Relaxed structures: Cu3Au on amorphous HfO2

The learned potential PET-MAD made the oxide and the electrode by melting and quenching. DFT then relaxed the atoms toward forces of 0.1 eV/Å.

A periodic stack of oxide and electrode (Au23Cu70Hf42O84), relaxed in r2SCAN:
219
Lattice="10.5 0 0 0 10.5 0 0 0 27.1522" pbc="T T T"
Hf 6.153 4.122 0.08
Hf 1.307 1.465 0.261
Hf 0.071 8.65 0.633
Hf 7.939 1.317 0.748
O 9.858 2.19 0.739
O 7.995 5.343 0.712
O 5.94 2.191 0.96
O 1.446 10.111 1.161
O 9.185 10.044 1.298
O 0.065 4.725 1.399
O 1.589 7.657 1.626
O 6.985 7.439 1.842
O 4.142 9.471 1.837
O 6.766 10.334 1.813
O 2.527 5.346 1.885
O 5.834 4.74 2.026
O 1.452 2.319 2.139
O 9.664 7.487 2.11
O 7.981 2.936 2.301
Hf 10.015 3.178 2.687
Hf 8.21 8.879 2.685
Hf 7.548 5.635 2.782
Hf 0.885 6.042 2.777
Hf 2.413 9.09 2.812
O 4.203 1.433 2.936
Hf 5.793 2.907 2.942
Hf 5.395 10.31 3.308
O 9.394 5.066 3.595
O 1.693 0.202 3.769
Hf 2.539 2.329 3.771
O 1.22 4.05 4.002
O 6.515 1.418 4.161
O 9.547 1.91 4.201
O 4.221 3.546 4.192
O 1.52 7.645 4.203
O 9.412 9.471 4.242
O 6.778 9.2 4.251
O 6.879 4.202 4.441
O 7.899 6.969 4.39
O 4.013 9.139 4.389
Hf 0.162 0.412 5.042
Hf 7.787 2.364 5.449
O 5.151 6.308 5.401
O 1.521 1.987 5.539
Hf 8.901 5.782 5.676
Hf 4.99 4.388 5.839
Hf 8.045 9.022 5.831
O 0.43 5.797 5.917
Hf 4.669 8.065 5.945
O 9.267 3.753 6.027
O 8.491 0.491 6.2
Hf 1.072 3.875 6.162
Hf 1.068 7.755 6.16
O 3.012 4.325 6.36
O 0.744 9.665 6.441
O 6.16 2.867 6.548
O 9.385 7.652 6.461
O 2.954 7.656 6.862
O 6.3 8.801 6.868
Cu 9.151 3.504 7.999
Cu 8.537 1.054 8.08
Cu 0.448 1.661 8.319
Cu 2.885 4.744 8.253
Au 2.566 0.21 8.355
Cu 6.652 2.854 8.447
Au 7.781 5.715 8.403
Cu 6.274 9.513 8.721
Cu 3.312 7.094 8.798
Cu 4.877 1.002 8.938
Cu 0.82 3.891 8.95
Au 5.256 5.024 9.016
Cu 2.798 2.472 9.448
Cu 9.585 10.155 9.812
Au 1.38 8.748 9.923
Cu 4.033 9.215 9.871
Cu 7.162 1.083 10.026
Cu 5.668 7.344 10.024
Cu 9.319 2.3 10.054
Cu 1.361 6.012 10.107
Au 9.53 7.363 10.094
Cu 9.429 4.793 10.156
Cu 1.041 0.94 10.573
Cu 5.053 2.732 10.602
Cu 7.237 3.805 10.639
Cu 3.328 4.554 10.635
Au 7.468 9.053 10.946
Cu 5.303 0.219 11.237
Cu 3.344 7.194 11.191
Au 1.044 3.543 11.438
Cu 7.632 6.159 11.556
Cu 2.953 1.799 11.829
Cu 8.857 0.785 11.877
Cu 5.144 5.799 11.964
Cu 10.354 5.721 12.147
Cu 5.221 8.383 12.248
Cu 0.262 9.798 12.204
Cu 6.786 2.009 12.313
Cu 9.054 3.356 12.338
Cu 1.264 7.618 12.346
Au 2.912 9.666 12.408
Cu 2.433 5.392 12.738
Cu 4.327 3.589 12.807
Cu 0.501 1.613 12.94
Cu 6.725 4.339 13.068
Au 9.133 7.959 13.093
Cu 6.898 9.971 13.297
Au 4.72 1.02 13.551
Cu 3.399 7.331 13.82
Cu 8.808 5.299 13.864
Cu 0.518 4.125 14.043
Au 6.632 7.072 14.051
Au 9.269 0.088 14.309
Cu 4.803 5.327 14.436
Cu 0.558 6.551 14.413
Cu 1.523 0.086 14.583
Au 2.549 2.56 14.559
Au 7.946 2.59 14.673
Cu 4.981 9.045 14.745
Cu 5.259 3.044 15.186
Cu 2.541 5.234 15.167
Cu 10.429 2.141 15.319
Cu 6.309 0.666 15.487
Cu 7.062 4.864 15.513
Cu 7.567 9.031 15.535
Cu 8.787 6.829 15.724
Au 0.052 8.721 15.834
Cu 2.667 8.784 15.825
Cu 3.801 0.476 15.896
Cu 9.577 4.473 16.064
Cu 4.091 6.871 16.239
Cu 1.4 3.668 16.638
Cu 8.357 0.686 16.712
Cu 1.251 6.685 16.717
Cu 6.533 7.048 16.739
Cu 1.455 1.143 16.901
Cu 6.836 2.761 17.149
Cu 5.286 4.852 17.078
Cu 4.929 8.961 17.174
Au 4.017 2.598 17.464
Cu 5.689 0.661 17.839
Au 9.855 2.47 17.939
Au 7.92 5.131 17.939
Cu 9.486 7.469 17.982
Au 2.989 5.241 18.134
Cu 2.822 7.872 18.186
Au 7.356 9.086 18.22
Au 10.149 10.099 18.282
Au 3.026 10.379 18.336
Au 0.198 5.122 18.444
Cu 5.017 6.93 18.705
Cu 1.846 2.886 18.911
Cu 7.813 1.128 19
O 7.205 5.397 20.131
O 2.583 2.185 20.606
O 0.363 6.404 20.709
O 5.138 7.347 20.728
Hf 7.173 7.309 20.827
O 7.559 1.542 20.923
Hf 2.005 0.3 21.023
Hf 7.514 3.682 21.126
O 9.454 3.842 21.135
O 8.873 8.414 21.07
O 2.304 8.72 21.165
O 0.041 10.288 21.193
O 5.374 3.016 21.285
O 4.063 10.481 21.324
Hf 0.351 8.19 21.461
O 6.535 9.559 21.479
Hf 0.575 4.73 21.726
O 2.742 5.094 21.83
Hf 5.691 1.035 21.876
Hf 4.307 8.604 21.989
Hf 8.498 10.298 21.994
Hf 3.465 3.213 22.084
O 7.502 6.448 22.534
O 1.318 3.002 22.615
O 1.821 0.334 23.124
O 7.498 3.79 23.119
O 9.325 1.341 23.211
O 4.315 1.773 23.302
O 6.913 0.853 23.451
O 0.673 5.696 23.515
O 0.413 8.281 23.451
O 3.055 7.888 23.613
O 4.871 6.117 23.701
O 8.481 9.291 23.677
Hf 2.781 5.769 23.783
O 5.214 9.111 23.774
Hf 0.508 1.835 23.966
Hf 6.796 5.547 24.115
O 3.225 3.858 24.181
Hf 7.884 2.332 24.629
Hf 1.833 9.377 24.586
Hf 6.94 9.707 24.819
Hf 10.087 7.001 24.94
O 6.853 7.547 24.88
O 9.764 3.1 24.968
O 6.041 3.498 25.094
Hf 4.693 7.622 25.212
Hf 4.31 2.454 25.278
O 8.537 5.606 25.314
O 0.912 0.558 25.56
O 5.477 0.776 25.651
O 3.111 6.315 25.764
O 0.865 8.296 25.933
O 3.425 9.204 25.909
O 8.026 0.639 25.957
O 0.485 5.773 26.233
O 5.798 5.937 26.303
O 9.001 8.029 26.462
O 7.874 3.104 26.624
O 1.325 3.345 26.561
O 5.902 8.801 26.64
Hf 9.705 4.222 26.717
O 3.253 1.364 26.79
O 4.102 3.888 26.865
Hf 7.317 7.12 26.972
Hf 2.396 4.969 27.131
Hf 4.531 10.313 27.135

A periodic stack of oxide and electrode (Au23Cu70Hf42O84), relaxed in r2SCAN:
219
Lattice="10.5 0 0 0 10.5 0 0 0 26.76" pbc="T T T"
O 7.254 1.315 0.032
O 3.797 4.217 0.052
O 9.945 0.492 0.194
Hf 3.151 2.225 0.256
O 1.879 6.213 0.432
O 8.789 3.771 0.611
Hf 6.173 7.325 0.631
Hf 5.728 0.178 0.663
Hf 6.808 3.213 0.692
O 4.582 8.949 0.918
O 1.745 8.78 0.964
O 4.351 6.548 1.12
O 7.233 9.15 1.08
O 10.062 5.798 1.303
O 5.012 2.127 1.371
O 9.825 8.553 1.404
O 2.463 0.832 1.593
Hf 0.289 3.924 1.658
Hf 0.483 10.325 1.76
O 2.338 3.391 1.945
O 7.649 6.575 1.872
Hf 0.812 7.203 2.076
O 5.877 4.465 2.21
Hf 3.904 4.841 2.189
O 0.176 1.992 2.385
O 7.439 2.586 2.645
O 5.771 0.153 2.698
O 9.091 10.453 2.83
Hf 8.231 8.502 2.856
Hf 4.31 9.213 3.128
O 1.271 5.354 3.16
O 2.648 7.862 3.221
Hf 2.332 1.834 3.428
Hf 7.548 4.954 3.39
O 5.947 8.116 3.384
O 9.432 4.011 3.644
Hf 9.038 1.749 3.69
Hf 5.696 2.004 3.703
O 9.91 7.548 3.701
O 1.254 10.456 3.732
O 3.957 3.222 3.769
O 4.075 5.748 3.953
O 3.883 0.591 4.143
O 7.665 6.494 4.613
O 6.355 4.043 4.709
O 7.285 1.293 4.823
O 1.249 2.728 4.822
O 7.963 9.009 4.832
Hf 0.696 4.577 4.92
Hf 2.974 7.111 5.098
O 4.192 8.753 5.208
O 9.735 0.94 5.421
Hf 4.578 4.337 5.543
Hf 6.214 7.828 5.542
O 1.172 7.976 5.612
Hf 0.793 10.003 5.637
O 4.861 2.209 5.835
Hf 9.351 7.407 5.754
O 2.452 5.199 5.854
Hf 8.05 0.037 6.225
O 10.038 5.58 6.182
O 4.937 6.346 6.181
Hf 4.258 0.379 6.258
O 2.325 0.186 6.537
O 6.051 9.837 6.52
O 9.685 9.267 6.729
O 7.647 7.531 6.931
Cu 2.463 5.855 7.804
Cu 0.133 5.197 8.103
Au 5.84 3.663 8.275
Cu 4.882 6.035 8.309
Au 7.944 1.327 8.576
Cu 5.705 9.953 8.642
Au 3.646 1.69 8.812
Cu 1.912 3.627 8.825
Cu 7.667 8.049 8.793
Cu 9.779 9.976 8.836
Au 8.496 3.955 8.861
Au 0.726 7.781 9.007
Au 3.564 8.117 8.964
Cu 10.464 1.927 9.123
Cu 1.773 10.348 9.506
Cu 9.153 6.253 9.722
Cu 6.705 5.691 9.917
Cu 5.883 1.734 10.047
Cu 4.013 4.01 10.072
Cu 2.1 5.868 10.094
Cu 0.155 4.166 10.372
Cu 5.868 8.073 10.397
Cu 7.33 10.179 10.468
Cu 1.79 2.078 10.766
Au 4.221 10.224 10.798
Cu 4.387 6.217 10.872
Au 9.095 8.463 10.936
Cu 10.444 0.367 11.112
Cu 2.103 8.449 11.204
Au 8.349 2.166 11.304
Cu 6.141 3.752 11.561
Cu 0.277 6.483 11.643
Cu 4.081 2.228 11.792
Cu 2.211 4.198 11.841
Au 8.603 4.848 11.848
Cu 2.125 0.161 12.236
Cu 6.244 0.971 12.29
Cu 6.367 6.346 12.301
Cu 0.099 2.871 12.515
Cu 2.58 6.518 12.525
Cu 4.367 8.214 12.451
Au 6.886 8.828 12.765
Cu 0.197 8.935 12.818
Cu 8.696 0.15 12.853
Cu 4.406 4.769 12.918
Cu 8.862 7.061 13.253
Cu 2.364 2.299 13.502
Cu 4.172 0.218 13.56
Cu 0.35 0.681 13.77
Cu 6.971 4.539 13.873
Cu 2.449 8.85 13.902
Cu 8.549 2.427 14.034
Cu 0.702 6.924 14.05
Au 5.275 2.52 14.157
Au 2.211 4.863 14.52
Cu 6.929 0.457 14.569
Au 9.492 4.826 14.586
Cu 3.806 6.984 14.608
Cu 5.329 8.919 14.745
Cu 8.582 9.009 14.759
Cu 6.962 6.955 14.864
Cu 0.511 2.733 15.079
Cu 2.208 0.476 15.344
Cu 0.488 9.159 15.335
Au 5.039 4.936 15.524
Cu 9.221 0.708 15.615
Cu 9.619 7.072 15.908
Cu 4.88 0.641 16.016
Au 2.964 2.774 16.139
Cu 6.984 2.341 16.195
Cu 1.82 7.164 16.18
Cu 3.439 9.086 16.168
Cu 7.519 4.896 16.343
Cu 6.913 9.513 16.537
Cu 5.249 7.38 16.629
Cu 9.223 3.134 16.669
Au 0.555 4.966 16.978
Cu 9.348 9.206 17.18
Cu 3.097 5.058 17.385
Au 0.778 1.505 17.452
Cu 5 3.024 17.564
Au 7.694 7.14 17.608
Cu 1.577 9.452 17.574
Cu 3.397 0.833 17.934
Cu 6.142 0.977 18.111
Cu 4.973 9.38 18.057
Au 8.612 1.173 18.2
Cu 0.39 7.372 18.166
Au 5.466 5.467 18.304
Au 3.235 7.457 18.348
Cu 7.295 3.46 18.415
Cu 7.487 9.408 18.874
Au 10.434 9.94 19.397
O 3.033 1.228 19.86
O 10.48 6.609 19.896
O 7.643 4.614 20.052
Hf 1.526 2.445 20.449
Hf 8.495 6.444 20.386
O 7.794 8.302 20.478
O 5.706 10.353 20.707
O 1.96 4.357 20.761
O 10.248 2.206 21.131
Hf 4.322 1.059 21.366
O 4.877 3.162 21.389
Hf 1.181 6.189 21.469
Hf 6.574 4.292 21.721
Hf 7.101 9.513 21.884
O 9.223 10.17 21.885
O 7.139 6.194 22.029
O 3.233 6.282 22.005
O 9.701 6.034 22.085
O 2.526 2.214 22.228
O 3.287 9.897 22.361
Hf 3.334 4.178 22.492
Hf 9.136 1.568 22.64
O 8.092 3.426 22.622
O 1.298 7.951 22.603
O 7.149 0.94 22.724
O 5.549 8.302 22.864
Hf 3.49 7.988 23.113
O 1.25 4.971 23.27
O 5.231 4.963 23.273
Hf 10.288 9.102 23.31
O 4.736 1.253 23.447
O 8.223 8.453 23.404
Hf 9.548 4.727 23.561
O 0.726 0.384 23.706
Hf 6.896 7.115 23.947
O 10.147 2.866 23.99
Hf 3.034 0.443 24.145
O 3.244 3.803 24.487
O 7.918 5.41 24.524
Hf 6.421 1.207 24.648
O 8.756 0.736 24.669
O 2.968 6.573 24.85
O 3.181 9.082 24.888
O 10.122 8.801 25.216
Hf 5.041 4.825 25.276
O 10.284 5.483 25.334
Hf 0.105 1.562 25.401
O 6.147 3.126 25.383
Hf 1.777 5.034 25.382
O 5.394 6.964 25.421
O 6.542 9.85 25.427
O 2.015 1.175 25.707
O 4.47 0.951 25.92
O 7.85 7.53 26
Hf 8.546 9.582 26.145
O 1.001 3.313 26.526
Hf 8.668 5.728 26.575
Hf 3.111 7.787 26.612
O 6.606 5.21 26.718

A periodic stack of oxide and electrode (Au23Cu70Hf42O84), relaxed in r2SCAN:
219
Lattice="10.5 0 0 0 10.5 0 0 0 26.7859" pbc="T T T"
Hf 1.235 1.194 0.484
Hf 5.028 6.041 0.461
O 3.079 8.091 0.451
Hf 8.067 4.175 0.63
O 9.419 1.044 0.68
O 7.467 9.576 0.71
O 0.766 9.693 0.651
O 9.415 7.814 0.755
O 7.122 5.921 0.857
Hf 3.996 3.204 1.021
O 5.482 1.514 1.165
Hf 1.142 7.802 1.319
O 1.996 3.655 1.555
O 5.473 7.753 1.557
Hf 7.516 7.784 1.696
Hf 4.209 9.484 1.716
O 2.727 0.34 1.799
O 9.784 3.891 1.87
O 7.447 2.951 2.148
O 4.496 4.999 2.078
O 0.713 1.518 2.479
Hf 9.223 1.883 2.52
O 0.765 6.281 2.633
O 4.244 2.719 3.044
O 0.2 8.818 3.047
O 2.805 8.535 3.073
O 7.822 0.657 3.213
Hf 6.06 1.76 3.163
Hf 0.865 4.247 3.362
O 5.018 10.329 3.413
O 7.988 6.217 3.544
O 7.378 8.629 3.452
Hf 1.396 10.419 3.505
Hf 4.44 4.51 4.071
O 2.61 5.307 4.193
O 9.524 2.946 4.261
Hf 10.18 7.235 4.268
O 6.354 3.601 4.462
O 5.003 6.454 4.53
O 10.117 0.421 4.604
Hf 2.979 7.288 4.642
O 1.629 2.966 4.732
Hf 8.25 4.525 4.782
O 10.176 5.263 4.771
Hf 8.054 10.048 4.924
O 2.709 0.445 4.999
Hf 6.812 7.272 4.974
O 6.304 1.119 5.203
O 1.213 7.59 5.373
O 8.841 8.208 5.437
Hf 4.687 10.179 5.463
O 6.38 9.077 5.79
O 4.24 3.491 5.892
Hf 9.761 1.896 6.04
O 3.766 8.485 6.024
O 7.431 5.771 6.123
Hf 2.648 2.152 6.163
O 8.091 3.139 6.37
Hf 6.044 2.668 6.506
O 8.544 0.474 6.656
O 4.466 1.138 6.897
O 0.911 1.819 7.091
Au 9.158 7.906 7.789
Cu 3.268 8.225 7.961
Cu 7.329 5.882 8.139
Au 10.194 5.364 8.236
Au 2.583 5.266 8.532
Cu 8.095 0.347 8.571
Cu 3.698 0.383 8.587
Au 5.209 4.32 8.798
Cu 1.329 1.108 8.875
Cu 1 7.549 8.886
Cu 5.095 6.8 8.998
Au 7.308 2.693 9.305
Au 7.017 8.566 9.368
Cu 0.893 3.461 9.542
Cu 3.202 2.7 9.628
Au 10.138 9.728 9.72
Cu 5.909 0.56 9.773
Cu 4.547 8.96 9.92
Cu 2.16 9.503 9.9
Cu 9.598 1.754 10.129
Cu 9.268 7.141 10.202
Cu 9.235 4.239 10.347
Cu 2.939 7.158 10.274
Cu 0.844 5.699 10.633
Cu 7.152 5.667 10.558
Cu 5.243 2.885 10.96
Cu 3.481 4.807 11.005
Cu 7.914 0.072 11.084
Au 3.729 0.628 11.249
Cu 1.315 1.661 11.188
Cu 0.93 7.921 11.471
Au 5.106 6.835 11.707
Cu 7.494 7.896 11.886
Cu 5.73 9.62 11.897
Au 7.537 3.541 12.161
Cu 9.187 5.834 12.218
Cu 3.377 8.601 12.283
Cu 9.547 9.155 12.268
Cu 3.229 2.838 12.414
Au 0.653 3.852 12.393
Au 9.578 1.365 12.78
Au 1.408 10.128 12.764
Au 2.305 6.236 12.979
Au 5.831 1.521 13.052
Cu 6.95 5.872 13.284
Au 4.599 4.65 13.529
Cu 7.569 9.924 13.518
Cu 1.66 1.861 13.937
Cu 5.627 8.338 13.945
Cu 8.649 7.594 13.951
Cu 0.717 8.024 14.044
Cu 3.875 10.337 13.993
Cu 9.145 3.631 14.19
Cu 10.48 5.707 14.262
Cu 7.816 1.636 14.701
Cu 2.206 4.145 14.661
Cu 9.707 9.881 14.728
Cu 6.586 3.761 14.832
Cu 3.106 8.121 14.804
Cu 4.094 2.145 14.894
Cu 5.963 0.104 15.284
Cu 10.23 1.659 15.391
Cu 8.267 5.556 15.411
Cu 5.759 6.37 15.361
Cu 1.723 10.365 15.448
Cu 1.679 6.375 15.81
Cu 7.354 8.565 15.865
Cu 0.122 4.051 16.049
Cu 4.319 4.171 16.135
Au 9.805 7.601 16.215
Cu 2.09 2.221 16.328
Cu 4.88 8.624 16.308
Cu 3.895 0.366 16.601
Cu 8.326 0.334 16.65
Cu 8.331 3.219 16.677
Cu 6.066 2.165 16.752
Cu 3.811 6.538 16.911
Cu 6.494 4.763 17.027
Cu 0.009 9.825 17.214
Au 2.338 8.618 17.529
Au 2.158 4.506 17.555
Au 10.247 1.792 17.887
Cu 8.473 6.201 17.927
Au 6.191 10.243 17.952
Cu 2.009 0.592 18.134
Cu 3.918 2.391 18.079
Au 6.169 7.166 18.058
Cu 0.605 6.764 18.222
Cu 8.43 8.756 18.268
Cu 4.605 4.835 18.473
Au 10.042 4.388 18.58
Cu 7.804 1.716 18.724
Cu 7.46 4.203 19.064
O 1.166 0.687 20.038
O 4.329 2.095 20.081
O 3.908 5.441 20.207
Hf 1.958 5.298 20.273
O 0.839 7.034 20.317
O 9.474 9.141 20.321
Hf 1.125 9.189 20.273
O 8.043 1.609 20.703
Hf 5.641 6.157 20.842
O 1.684 3.388 20.903
O 6.605 4.086 20.893
O 5.259 8.085 20.963
Hf 2.655 1.583 21.082
Hf 6.083 2.022 21.223
O 2.804 9.851 21.376
O 9.951 4.935 21.475
O 6.434 0.008 21.643
Hf 9.614 7.142 21.723
Hf 8.516 10.296 21.677
O 7.594 6.303 21.779
Hf 4.728 9.579 22.074
O 0.52 8.626 22.233
Hf 8.12 4.344 22.344
O 2.2 5.462 22.328
O 4.335 1.25 22.459
O 8.127 8.521 22.642
Hf 0.867 3.924 22.779
O 5.017 6.104 22.783
O 6.928 2.688 23.002
O 9.815 0.479 23.084
O 1.863 2.053 23.062
O 9.558 3.272 23.48
O 9.785 6.345 23.525
Hf 6.752 7.23 23.671
O 5.325 8.802 23.801
Hf 0.885 9.753 23.83
O 7.21 5.096 24.05
Hf 3.339 5.681 24.043
O 4.23 3.696 24.111
O 2.539 7.513 24.278
Hf 3.469 1.757 24.352
O 2.877 10.211 24.414
O 1.604 4.535 24.574
Hf 6.14 3.482 24.716
Hf 9.429 1.849 24.91
O 5.412 1.525 25
O 10.338 8.622 25.034
O 8.139 0.248 25.237
O 4.932 6.761 25.315
O 7.761 7.536 25.33
Hf 3.841 8.564 25.317
O 0.402 0.515 25.395
Hf 9.591 6.744 25.439
O 7.754 2.716 25.924
O 0.319 2.762 26.177
O 9.478 4.913 26.207
O 2.954 2.04 26.346
Hf 6.481 0.592 26.431
O 3.296 4.981 26.506
Hf 1.203 4.53 26.594
O 0.912 6.534 26.559
Hf 9.356 9.683 26.562
O 4.917 9.829 26.573
O 5.699 4.056 26.695

A periodic stack of oxide and electrode (Au23Cu70Hf42O84), relaxed in r2SCAN:
219
Lattice="10.5 0 0 0 10.5 0 0 0 26.6007" pbc="T T T"
Hf 5.528 2.132 0.043
Hf 8.728 9.247 0.097
Hf 5.586 7.038 0.327
O 1.83 0.41 0.634
O 4.387 0.586 0.702
O 6.932 8.762 0.769
O 1.401 5.397 0.945
O 9.824 7.692 0.91
O 1.913 8.109 1.127
O 6.932 1.196 1.249
O 4.88 3.614 1.226
O 7.045 5.9 1.327
O 4.449 8.665 1.381
O 9.392 4.858 1.6
O 10.4 2.286 1.7
O 2.51 3.155 1.66
O 4.044 6.178 1.681
O 9.576 10.11 1.728
Hf 5.786 10.157 2.221
Hf 2.763 1.147 2.352
Hf 0.665 4.1 2.357
Hf 8.591 1.514 2.519
Hf 0.119 8.462 2.649
Hf 4.217 4.475 2.909
Hf 3.305 7.766 2.867
O 7.735 3.21 2.965
O 1.862 9.849 3.14
O 4.504 0.818 3.181
Hf 7.997 5.219 3.216
O 9.186 7.084 3.417
O 7.424 0.1 3.51
O 5.937 5.258 3.617
O 1.465 7.204 3.63
O 2.225 4.501 3.791
O 4.971 8.823 3.789
O 2.012 1.793 4.083
O 9.894 4.232 4.058
O 3.803 6.481 4.335
O 9.684 1.331 4.397
O 10.092 9.253 4.54
O 4.577 3.234 4.573
Hf 1.166 0.052 5.047
O 7.687 5.967 5.22
Hf 1.875 5.966 5.304
Hf 8.112 0.165 5.413
Hf 9.027 7.485 5.385
Hf 5.481 5.845 5.542
Hf 2.667 3.087 5.631
Hf 9.871 3.004 5.669
O 7.607 8.809 5.735
Hf 4.808 9.395 5.683
O 2.862 9.745 5.729
O 6.076 0.45 5.875
O 7.919 2.271 5.976
Hf 5.783 2.501 6.059
O 1.023 4.249 6.052
O 1.006 1.79 6.241
O 0.26 6.824 6.213
O 3.454 5.028 6.259
O 5.251 7.615 6.44
O 6.026 4.353 6.736
O 3.948 2.044 6.804
Au 10.129 9.807 7.689
Cu 10.439 6.31 8.118
Cu 0.908 1.504 8.165
Cu 3.391 0.825 8.256
Cu 5.767 8.173 8.29
Au 3.443 6.331 8.448
Cu 5.636 4.596 8.613
Au 8.324 7.91 8.731
Au 10.188 3.642 8.786
Cu 5.703 0.043 8.873
Au 7.504 2.435 8.93
Cu 8.241 0.03 9.337
Au 8.077 5.226 9.273
Cu 3.683 8.885 9.329
Cu 4.91 2.438 9.498
Cu 1.439 7.693 9.576
Cu 1.587 10.196 9.59
Cu 1.514 5.18 9.806
Cu 2.228 2.671 9.943
Cu 3.959 4.484 10.341
Au 5.847 6.599 10.32
Cu 10.048 9.014 10.423
Au 10.304 1.44 10.535
Cu 9.918 6.432 10.559
Cu 6.828 9.017 10.599
Au 3.805 0.53 10.789
Cu 6.409 1.102 10.945
Cu 3.307 6.813 10.922
Cu 6.4 3.834 10.983
Cu 8.991 3.537 11.423
Cu 2.354 9.006 11.616
Cu 4.705 8.711 11.76
Cu 8.52 0.096 11.859
Cu 7.804 5.601 11.965
Cu 4.515 2.706 12.129
Cu 1.117 7.064 12.094
Au 2.271 4.661 12.242
Au 1.917 1.902 12.423
Cu 5.003 5.45 12.445
Cu 0.451 10.19 12.356
Cu 6.545 7.525 12.737
Au 9.226 8.024 12.674
Cu 7.355 2.269 12.779
Cu 6.392 10.078 12.818
Cu 10.061 5.291 12.88
Cu 9.853 1.814 13.215
Cu 3.594 0.092 13.298
Cu 3.442 7.169 13.282
Cu 5.552 1.323 14.235
Au 5.931 3.919 14.197
Cu 8.661 3.787 14.259
Cu 8.149 6.272 14.304
Cu 4.971 8.805 14.321
Cu 7.971 0.592 14.359
Cu 3.437 2.465 14.485
Cu 3.581 4.99 14.511
Au 1.87 8.932 14.472
Cu 10.003 9.991 14.496
Au 1.297 6.191 14.649
Au 0.771 3.485 14.707
Cu 7.479 8.695 14.695
Cu 1.514 0.971 14.913
Cu 5.765 6.536 14.961
Cu 9.904 7.849 15.476
Cu 3.898 0.016 15.713
Cu 7.301 2.404 15.832
Cu 3.539 7.202 15.753
Cu 9.781 1.461 15.863
Cu 6.386 0.008 16.107
Cu 9.705 5.511 16.056
Cu 7.372 4.896 16.204
Cu 4.884 2.209 16.501
Cu 2.63 3.7 16.485
Cu 4.906 4.679 16.524
Cu 7.839 7.311 16.63
Cu 8.743 9.734 16.621
Cu 5.484 8.398 16.694
Cu 0.736 9.825 16.815
Cu 1.31 7.361 16.954
Au 2.56 1.279 17.533
Au 9.174 3.335 17.472
Au 3.199 8.902 17.775
Au 0.788 4.972 18.006
Cu 5.097 0.313 18.145
Au 7.694 1.1 18.083
Cu 6.503 3.5 18.058
Au 3.283 6.042 18.134
Cu 9.728 7.989 18.083
Au 6.071 6.301 18.182
Cu 0.024 1.25 18.258
Cu 8.594 5.68 18.375
Cu 7.103 9.006 18.397
Cu 3.983 3.439 18.461
O 0.039 7.522 19.876
O 0.86 1.563 20.056
O 4.802 0.712 20.155
O 3.769 3.185 20.414
O 8.484 5.642 20.417
O 2.746 9.705 20.387
O 6.75 8.927 20.48
Hf 0.716 9.249 20.519
Hf 2.784 1.353 20.612
O 6.059 4.22 20.836
Hf 0.144 5.743 20.945
Hf 6.991 6.913 20.89
O 9.986 3.726 20.973
Hf 3.992 5.187 21.049
Hf 4.697 9.254 20.959
O 9.61 10.356 20.962
O 7.7 2.093 21.08
O 2.071 5.538 21.142
O 4.946 7.1 21.054
Hf 5.634 2.229 21.415
Hf 8.001 4.019 21.657
Hf 10.25 1.854 21.814
O 8.501 7.872 21.997
Hf 7.952 9.847 22.057
O 1.57 0.63 22.229
O 6.019 0.091 22.285
O 0.962 8.426 22.268
O 3.867 1.787 22.459
O 7.102 5.749 22.796
O 3.917 9.108 22.801
O 10.052 5.806 22.906
O 1.179 3.015 23.018
O 4.291 4.91 22.952
O 8.872 0.784 23.189
O 6.501 3.057 23.227
O 9.08 3.321 23.291
Hf 1.986 9.522 23.518
Hf 8.532 7.078 23.917
O 7.224 8.86 23.895
Hf 2.655 1.98 24.072
Hf 5.753 4.769 24.218
Hf 5.429 9.835 24.174
Hf 0.241 4.305 24.318
Hf 8.075 2.026 24.571
O 1.082 0.656 24.665
O 3.519 0.155 24.763
O 6.311 0.952 25.059
O 1.764 5.529 25.075
O 9.647 8.306 25.082
O 4.117 3.009 25.244
O 1.929 8.42 25.203
O 7.073 6.293 25.33
O 9.633 5.786 25.416
O 4.824 8.463 25.538
O 1.585 3.048 25.632
O 9.53 3.171 25.706
O 6.924 3.542 25.776
O 4.608 5.581 25.788
O 9.026 0.658 25.928
Hf 0.8 7.029 26.228
Hf 0.335 1.506 26.364
Hf 2.98 4.445 26.474
Hf 3.161 9.45 26.537
Hf 8.238 4.932 26.594
